Relaxed structures: amorphous Zr61Hf20Y19 oxynitride with 50% N

A learned potential made each cell by melting and quenching, and DFT then relaxed it at 0 K.

A cell of the glass, with its volume free (Hf8N29O29Y7Zr23), relaxed in r2SCAN+rVV10:
96
Lattice="10.9937 0 0 0 10.9937 0 0 0 10.9937" pbc="T T T"
Zr 5.939 4.594 0.144
O 1.418 6.063 0.055
O 4.589 6.133 0.109
Zr 8.42 1.762 0.199
N 10.398 8.748 0.593
Zr 3.49 2.392 0.715
N 7.658 6.341 0.781
N 2.397 8.451 0.992
O 4.183 0.475 1.118
N 7.588 3.622 1.245
O 10.288 5.67 1.234
Hf 0.938 4.282 1.271
Hf 0.65 7.368 1.46
Zr 2.418 10.479 1.491
O 5.218 8.469 1.665
O 7.849 8.983 1.663
N 4.841 3.559 1.777
N 8.291 0.771 2.027
Y 6.176 10.491 2.02
N 2.234 2.915 2.327
O 10.377 3.32 2.383
Zr 8.823 4.83 2.379
Y 9.707 9.964 2.438
Zr 6.722 7.328 2.482
N 2.034 5.84 2.583
Zr 3.652 7.662 2.74
N 0.878 0.094 3.059
Zr 6.213 2.881 3.157
Zr 3.439 4.397 3.227
N 5.13 6.316 3.439
N 0.488 8.095 3.506
N 3.405 9.567 3.452
O 5.796 0.977 3.627
O 8.198 6.392 3.617
Y 9.341 1.897 3.69
O 6.617 9.13 4.015
Hf 1.604 1.914 4.102
O 8.036 3.662 4.084
Zr 1.567 9.678 4.406
O 10.465 5.089 4.547
Zr 1.089 6.353 4.533
N 5.01 3.749 4.563
O 9.182 10.621 4.744
N 2.125 3.829 4.986
Y 4.809 10.484 5.041
O 3.073 6.863 5.111
N 2.984 0.995 5.316
N 10.899 2.033 5.381
Hf 8.6 5.392 5.448
Zr 5.009 5.813 5.602
Zr 7.86 9.232 5.633
Zr 3.868 2.837 6.03
O 0.797 10.034 6.217
Hf 0.255 3.891 6.262
O 6.812 5.103 6.368
O 8.562 7.288 6.354
Zr 10.27 0.362 6.511
O 3.414 9.337 6.484
N 0.786 6.72 6.588
N 6.485 10.13 6.74
N 9.403 4.367 6.98
O 3.88 4.677 6.999
O 5.703 2.297 7.072
N 5.15 7.233 7.141
Zr 2.748 7.412 7.196
O 9.304 9.557 7.334
O 8.653 1.201 7.359
Y 2.42 0.017 7.541
Y 7.69 3.151 7.722
Hf 10.338 7.727 7.688
O 3.159 2.146 7.973
O 1.012 3.53 8.092
Y 7.143 6.547 8.115
Zr 5.242 9.084 8.144
O 0.378 0.592 8.311
O 0.748 8.72 8.703
Zr 7.907 10.727 8.696
O 2.623 6.062 8.761
O 4.3 10.863 8.757
Zr 5.118 1.661 8.872
Zr 2.918 4.08 8.878
O 3.439 8.436 8.996
N 9.281 6.876 9.27
N 6.968 8.794 9.333
N 7.229 4.677 9.41
N 7.003 1.385 9.683
Zr 0.507 2.209 9.666
N 4.548 3.3 10.036
Hf 0.135 10.053 10.115
N 9.262 10.876 10.194
Zr 8.992 5.094 10.328
N 9.871 3.12 10.379
Hf 3.052 7.131 10.455
N 1.89 3.37 10.656
Zr 8.399 8.193 10.812
N 1.398 0.452 10.921

A cell of the glass, with its volume free (Hf8N30O31Y8Zr24), relaxed in r2SCAN+rVV10:
101
Lattice="11.0957 0 0 0 11.0957 0 0 0 11.0957" pbc="T T T"
N 9.33 1.52 0.37
O 4.373 1.774 0.736
Zr 3.538 6.009 0.688
N 7.809 4.45 0.81
Hf 1.16 8.266 0.818
N 1.461 1.649 0.891
O 11.041 4.474 0.948
O 7.938 10.112 0.919
Zr 5.912 3.224 1.003
Y 6.201 8.584 1.073
Hf 3.097 0.095 1.257
O 2.713 4.224 1.516
O 7.834 7.244 1.56
N 4.645 9.931 1.811
O 10.636 7.476 1.917
O 1.95 6.715 1.985
Zr 8.548 0.683 2.104
N 4.786 6.837 2.121
N 1.983 9.607 2.128
O 6.612 1.519 2.395
Zr 9.131 8.757 2.42
Zr 7.758 5.495 2.614
Zr 0.212 5.653 2.686
N 10.045 10.569 2.846
N 6.211 4.086 2.897
Zr 2.136 2.754 2.961
Zr 3.499 8.274 3.064
O 3.116 0.944 3.247
O 9.488 4.801 3.331
N 7.267 9.894 3.494
Zr 5.42 10.828 3.498
O 0.549 1.775 3.861
Zr 4.875 5.382 3.911
Y 1.097 10.781 3.862
O 0.858 4.161 3.953
N 8.712 1.616 4.186
Zr 6.835 2.628 4.318
N 3.387 3.734 4.359
N 6.658 6.426 4.494
N 9.165 8.381 4.456
N 4.794 9.126 4.545
N 3.379 6.64 4.622
Zr 10.176 2.983 4.747
O 0.539 6.43 4.695
Hf 8.894 10.54 4.747
N 5.584 1.235 5.07
Hf 6.817 8.434 5.168
N 1.753 9.038 5.323
Zr 2.147 5.193 5.523
O 5.754 4.017 5.622
Zr 10.933 8.053 5.571
Zr 3.926 2.3 5.836
O 10.703 10.515 5.825
N 8.696 4.169 6.08
Zr 3.635 8.081 6.209
Zr 7.149 5.447 6.308
N 7.845 10.097 6.467
N 2.714 0.683 6.645
N 10.612 2.284 6.685
O 7.76 7.33 6.834
O 2.708 3.624 6.916
Y 5.986 0.12 7.032
Hf 1.451 10.173 7.125
N 5.431 8.722 7.169
N 3.053 6.274 7.259
O 0.415 5.247 7.444
Zr 9.589 0.415 7.455
N 0.025 8.193 7.615
Hf 9.983 3.964 7.746
O 5.056 2.323 7.828
Y 1.436 2.106 7.918
N 7.942 1.441 7.984
O 2.598 8.787 8.038
O 6.171 5.099 8.203
Zr 7.249 8.645 8.278
Hf 6.963 3.083 8.492
Y 3.975 4.585 8.516
Zr 1.431 6.711 8.469
N 0.253 0.083 8.622
O 8.761 10.07 8.959
N 8.598 4.265 9.237
N 5.722 10.761 9.259
Zr 10.249 8.689 9.406
Y 4.202 9.091 9.445
O 2.955 2.733 9.513
O 8.618 7.494 9.465
N 0.028 2.888 9.683
Zr 4.525 1.336 9.791
O 2.377 5.326 9.94
O 6.035 7.904 10.036
Y 7.62 0.384 10.17
Y 7.216 5.877 10.208
O 0.419 7.293 10.211
N 6.424 2.327 10.256
O 3.136 10.902 10.335
Zr 0.069 0.751 10.741
Zr 1.604 3.508 10.916
O 5.06 4.853 10.914
Hf 9.477 3.56 11.003
O 3.016 7.847 10.952
O 11.007 9.756 11.087

A cell of the glass, with its volume free (Hf8N31O30Y7Zr25), relaxed in r2SCAN+rVV10:
101
Lattice="11.1832 0 0 0 11.1832 0 0 0 11.1832" pbc="T T T"
N 4.648 9.111 0.016
N 1.779 7.07 0.388
Zr 2.656 5.192 0.568
N 10.192 9.434 0.746
N 8.05 0.209 0.766
O 11.099 1.139 0.801
N 5.327 0.534 0.859
N 4.125 3.468 0.909
Zr 8.54 4.961 0.863
Zr 5.641 7.436 0.978
O 7.322 8.801 0.956
N 7.05 3.497 1.125
O 2.731 1.077 1.201
O 9.668 6.758 1.472
O 10.036 3.708 1.587
Zr 0.686 8.136 1.699
N 1.885 9.834 1.703
Zr 6.878 1.471 1.79
Zr 3.966 10.241 1.89
N 1.573 4.207 1.973
N 4.646 5.923 2.016
Zr 8.638 9.902 2.247
Hf 2.83 2.696 2.482
N 5.093 8.569 2.722
Y 0.522 0.247 2.77
O 7.785 5.509 2.787
Y 5.867 4.332 3.04
Hf 11.15 3.763 3.186
O 2.036 7.381 3.262
O 7.144 11.023 3.378
O 1.138 2.156 3.539
Zr 9.053 6.718 3.707
Zr 4.037 6.971 3.697
O 10.769 8.155 3.683
O 7.954 8.453 3.702
O 9.77 10.959 3.669
O 6.633 2.297 3.831
N 4.282 11.034 3.938
O 9.583 2.836 4.226
N 3.904 3.128 4.16
N 10.795 5.381 4.425
Zr 6.039 9.407 4.43
O 5.46 5.626 4.763
O 1.133 10.902 4.802
Zr 5.078 1.604 4.936
Zr 0.909 6.994 4.918
Y 8.4 1.138 4.951
O 2.754 6.018 5.344
N 4.304 8.504 5.267
Hf 2.88 10.079 5.274
O 8.376 5.776 5.538
Y 10.586 9.797 5.544
Zr 9.672 4.086 5.848
Zr 3.574 4.192 6.044
N 1.707 8.532 6.216
O 6.825 8.956 6.327
O 6.423 0.643 6.357
O 10.439 7.706 6.382
O 8.885 10.8 6.421
N 5.282 3.124 6.503
Zr 6.547 5.043 6.451
O 10.411 2.269 6.717
O 3.265 0.102 6.816
Zr 3.51 7.362 6.907
N 7.913 3.406 7.033
N 2.081 3.527 7.191
Y 1.077 1.371 7.511
N 4.829 5.77 7.455
Zr 7.384 10.284 7.614
O 0.123 10.43 7.618
N 10.47 4.855 7.705
Zr 9.4 6.61 7.717
Zr 6.383 2.148 7.945
O 7.43 6.235 7.97
Hf 0.698 8.553 8.153
Hf 1.268 4.907 8.443
N 2.036 6.84 8.432
N 4.563 8.44 8.417
Zr 9.487 2.847 8.532
Zr 3.798 10.394 8.562
O 8.177 1.248 8.828
Hf 5.762 6.856 8.942
O 5.698 0.002 9.017
N 10.243 7.631 9.236
N 11.035 1.744 9.432
N 2.074 9.515 9.413
O 2.903 0.898 9.533
N 7.974 9.533 9.545
N 5.485 2.945 9.641
Hf 3.038 7.82 10.164
Y 9.513 0.083 10.303
O 9.516 3.953 10.308
N 1.578 4.157 10.301
N 4.463 6.21 10.462
Zr 4.197 1.814 10.82
Zr 8.985 7.992 10.841
N 7.233 6.265 10.893
Hf 6.447 10.277 10.858
Y 1.452 11.091 10.911
Zr 5.665 4.437 10.988
Zr 0.04 3.077 11.134

A cell of the glass, with its volume free (Hf8N30O31Y8Zr24), relaxed in r2SCAN+rVV10:
101
Lattice="11.1979 0 0 0 11.1979 0 0 0 11.1979" pbc="T T T"
N 0.622 1.215 0.003
Zr 8.316 4.286 0.011
O 10.264 5.025 0.003
Y 3.252 1.391 0.556
O 9.441 2.549 0.602
Zr 0.347 3.175 0.589
Zr 2.94 5.153 0.555
O 6.964 7.912 0.708
Hf 3.385 8.497 0.666
N 4.776 4.179 0.888
Zr 0.203 6.774 1.021
Y 8.948 9.007 1.062
Y 6.373 0.076 1.226
Hf 0.819 10.347 1.204
O 2.268 3.274 1.51
N 4.643 9.679 1.722
N 4.132 6.76 1.792
N 7.722 4.694 1.893
N 1.562 8.51 1.955
N 1.403 5.676 2.118
O 4.64 1.225 2.246
O 2.045 0.343 2.305
Hf 5.661 5.233 2.392
N 9.95 7.3 2.371
Zr 6.03 8.358 2.492
N 7.51 9.768 2.643
N 10.437 10.359 2.628
O 11.099 3.032 2.673
N 7.439 1.418 2.906
Zr 8.924 2.911 2.959
Zr 2.614 7.179 3.411
Zr 1.549 4.038 3.499
Hf 5.685 2.056 3.638
Zr 8.511 6.002 3.58
Y 3.689 10.674 3.6
N 6.564 6.667 3.734
Y 0.562 0.873 3.94
O 5.098 3.967 3.901
Hf 10.759 8.485 3.947
Zr 8.648 10.967 3.87
O 9.734 1.53 4.23
O 4.088 8.425 4.22
N 8.654 4.169 4.509
O 2.146 2.432 4.635
N 2.802 5.452 4.636
O 0.206 4.724 4.881
N 5.014 0.808 5.03
O 9.495 7.153 5.052
N 1.21 7.805 5.051
N 2.063 10.796 5.226
N 9.807 9.803 5.299
N 6.726 9.269 5.61
Zr 4.13 4.31 5.757
Y 5.319 7.507 5.828
O 8.178 0.706 6.202
Y 10.146 3.352 6.155
Zr 1.251 5.893 6.184
O 0.144 1.338 6.264
O 5.674 5.348 6.305
Zr 8.423 8.369 6.316
Zr 6.357 11.124 6.266
Zr 2.235 1.3 6.536
Zr 1.904 9.272 6.509
O 3.578 2.808 6.956
Zr 9.956 11.045 7.038
O 3.025 5.499 7.278
O 3.585 8.25 7.333
N 0.746 4.204 7.483
O 7.168 7.104 7.494
Zr 7.282 4.991 7.762
N 9.219 4.49 7.944
N 0.472 10.008 7.852
O 2.924 10.901 7.886
N 8.965 9.283 8.071
O 6.131 3.372 8.232
N 0.703 6.977 8.218
O 5.774 11.117 8.17
O 1.718 1.797 8.539
Zr 2.524 3.734 8.646
O 9.999 0.978 8.819
Zr 10.94 5.14 8.947
Zr 2.873 6.973 8.897
Zr 10.601 8.61 9.077
Hf 5.883 1.595 9.338
Zr 4.172 10.186 9.333
Hf 1.171 0.066 9.398
N 3.78 5.352 9.713
O 4.14 2.601 9.752
Y 7.326 7.671 9.753
N 7.102 5.451 9.851
O 4.406 8.251 9.979
Hf 5.39 4.285 10.176
N 1.346 4.247 10.285
O 9.445 7.518 10.423
N 5.013 0.318 10.637
Zr 9.674 0.728 10.716
O 6.998 2.643 10.652
N 10.793 9.995 10.697
N 2.506 10.266 10.692
O 1.987 7.084 10.84
O 8.08 10.802 11.103

A cell of the glass, with its volume free (Hf8N31O30Y7Zr25), relaxed in r2SCAN+rVV10:
101
Lattice="11.0964 0 0 0 11.0964 0 0 0 11.0964" pbc="T T T"
N 2.395 1.472 0.056
N 5.225 3.03 0.08
O 2.247 4.281 0.469
O 4.612 10.147 0.486
Zr 5.819 0.843 0.576
N 7.534 10.753 0.617
O 10.819 5.084 0.699
Zr 5.47 7.976 0.783
O 1.446 10.001 0.752
Zr 9.043 1.445 1.018
O 5.413 5.825 1.059
Hf 1.009 2.869 1.398
Zr 6.018 3.916 1.804
N 1.461 7.453 1.84
Y 3.006 0.084 1.924
Zr 11.026 9.304 1.912
N 7.313 2.233 2.117
O 7.848 5.049 2.146
Y 3.37 5.725 2.063
O 9.689 7.7 2.151
N 6.933 8.077 2.25
N 9.828 10.908 2.191
N 10.242 2.634 2.284
O 4.804 1.239 2.423
Hf 0 6.133 2.407
O 4.064 7.963 2.363
Zr 8.038 9.822 2.444
N 1.822 1.772 2.861
O 1.35 4.716 3.102
N 4.577 4.063 3.346
Zr 8.897 3.517 3.484
Hf 8.076 6.823 3.54
N 0.792 9.723 3.659
N 6.63 10.404 3.742
Zr 2.313 8.205 3.803
Hf 5.471 8.653 3.772
O 3.686 9.938 3.78
Y 10.86 0.928 3.942
O 9.733 5.512 3.893
Zr 6.474 1.297 4.035
Zr 3.158 2.587 4.173
N 8.578 1.651 4.388
O 0.599 7.032 4.448
O 3.569 6.67 4.49
N 6.283 6.739 4.566
N 8.671 8.515 4.674
O 7.205 3.86 4.96
Zr 5.552 4.971 5.069
Hf 0.665 4.964 5.205
Zr 10.632 8.854 5.213
O 4.576 1.491 5.254
O 1.887 0.874 5.406
N 10.423 3.391 5.497
N 2.272 3.691 5.669
Hf 3.333 10.637 5.694
O 10.134 10.776 5.749
N 5.456 9.118 5.869
N 2.508 8.756 5.967
Zr 7.412 9.854 6.003
N 6.967 0.744 6.225
Zr 8.431 2.41 6.296
Zr 4.297 7.506 6.275
Y 0.849 2.135 6.889
N 4.822 5.561 7.04
N 1.408 5.959 7.095
N 10.888 8.633 7.259
Hf 5.399 1.431 7.444
Zr 3.002 4.598 7.403
O 4.051 11.012 7.501
O 6.784 3.019 7.593
N 9.7 1.73 7.804
Zr 1.637 7.967 7.776
Zr 10.045 10.633 7.885
N 8.209 9.507 7.968
O 0.923 0.341 8.201
O 3.893 2.779 8.17
O 3.865 7.834 8.25
Y 9.732 7.11 8.412
O 1.209 3.366 8.867
N 10.029 5.015 9.206
Zr 5.008 6.366 9.301
Y 4.551 9.874 9.284
Zr 10.047 2.932 9.372
O 3.277 5.106 9.416
N 5.803 0.959 9.467
O 2.319 9.58 9.492
Hf 6.636 3.144 9.592
O 6.68 5.188 9.641
N 0.807 7.222 9.692
Zr 0.903 5.217 9.949
N 6.066 8.17 9.932
Zr 8.103 9.412 10.023
N 10.09 10.36 10.011
Zr 0.984 0.134 10.166
Zr 3.359 2.975 10.207
O 8.828 7.535 10.3
N 8.353 2.992 10.589
O 10.907 1.887 10.95
O 3.721 7.169 10.915
Y 8.587 5.45 11.037
Zr 2.037 8.161 10.973

A cell of the glass, with its volume free (Hf8N30O31Y8Zr24), relaxed in r2SCAN+rVV10:
101
Lattice="11.1211 0 0 0 11.1211 0 0 0 11.1211" pbc="T T T"
Zr 6.049 4.867 0.088
Zr 9.243 10.158 0.1
N 6.702 2.922 0.242
Zr 7.5 7.532 0.344
Hf 0.55 2.262 0.416
O 4.25 5.71 0.65
Zr 5.016 9.842 0.577
O 1.638 6.312 0.789
Hf 1.654 10.282 0.781
Zr 8.69 2.367 0.882
O 1.686 3.745 1.106
N 11.079 9.267 1.133
O 3.214 9.122 1.209
N 9.565 0.547 1.514
N 7.104 5.86 1.565
N 10.156 6.567 1.586
Zr 5.662 1.722 1.739
N 8.163 9.13 1.684
N 10.31 3.225 1.887
N 1.548 0.792 2.001
Zr 0.36 5.019 2.237
O 5.489 8.063 2.24
N 5.735 10.833 2.244
Y 3.413 6.983 2.291
N 7.506 1.899 2.665
Zr 9.924 8.24 2.681
N 4.248 2.425 2.916
Zr 7.866 10.928 2.862
Zr 10.911 0.654 3.208
O 2.203 5.183 3.447
Zr 6.793 6.615 3.474
Zr 2.936 1.006 3.746
O 4.968 5.711 3.812
Y 8.939 3.41 3.904
Zr 5.155 9.473 3.903
N 10.668 4.902 4.202
O 8.58 7.568 4.225
O 0.062 7.747 4.244
O 3.494 8.271 4.18
N 9.574 10.38 4.249
Zr 4.045 3.903 4.257
O 1.278 10.988 4.648
N 10.546 1.945 4.714
O 6.953 10.638 4.747
N 2.325 2.584 4.845
O 7.854 5.198 4.796
N 6.149 8.073 5.022
N 4.151 10.978 5.142
Hf 1.283 4.537 5.258
Hf 9.795 6.312 5.435
O 7.821 2.312 5.589
Zr 0.189 9.281 5.554
Y 4.317 6.953 5.736
Hf 9.146 0.778 5.828
O 5.224 3.296 5.805
O 3.139 5.145 5.88
Zr 7.854 8.971 5.895
Y 5.889 1.096 6.247
Zr 0.969 1.549 6.268
O 0.575 5.992 6.519
Y 7.175 4.222 6.732
N 9.733 8.111 6.705
O 10.814 10.967 6.736
N 1.624 8.857 6.94
Zr 3.443 10.057 6.884
O 1.35 3.423 7.098
O 9.097 5.302 7.235
N 7.967 10.907 7.256
O 10.104 2.144 7.365
O 5.467 5.589 7.366
O 4.064 8.051 7.648
N 2.294 0.49 7.739
Y 3.847 4.058 7.659
N 7.163 8.151 7.748
O 5.231 10.609 7.845
O 4.548 1.971 8.065
Zr 1.478 7.082 8.136
O 7.253 2.571 8.297
Y 10.869 4.017 8.513
Zr 9.002 7.079 8.475
Y 0.698 10.256 8.606
Hf 5.685 7.187 8.717
Hf 6.859 10.003 8.781
Zr 8.943 1.352 8.889
O 2.752 5.674 8.924
N 10.95 6.257 9.208
Zr 3.019 1.543 9.479
O 10.04 10.896 9.515
Zr 5.92 1.93 9.723
O 1.563 3.084 9.824
N 7.064 6.039 9.811
O 1.374 8.504 9.782
N 4.294 3.499 10.068
N 7.498 0.337 10.222
N 9.946 2.605 10.232
N 9.135 8.207 10.243
N 5.975 8.631 10.301
O 1.374 0.494 10.418
N 4.441 0.567 10.79
Hf 2.773 4.732 10.77
Zr 0.013 7.354 11.009
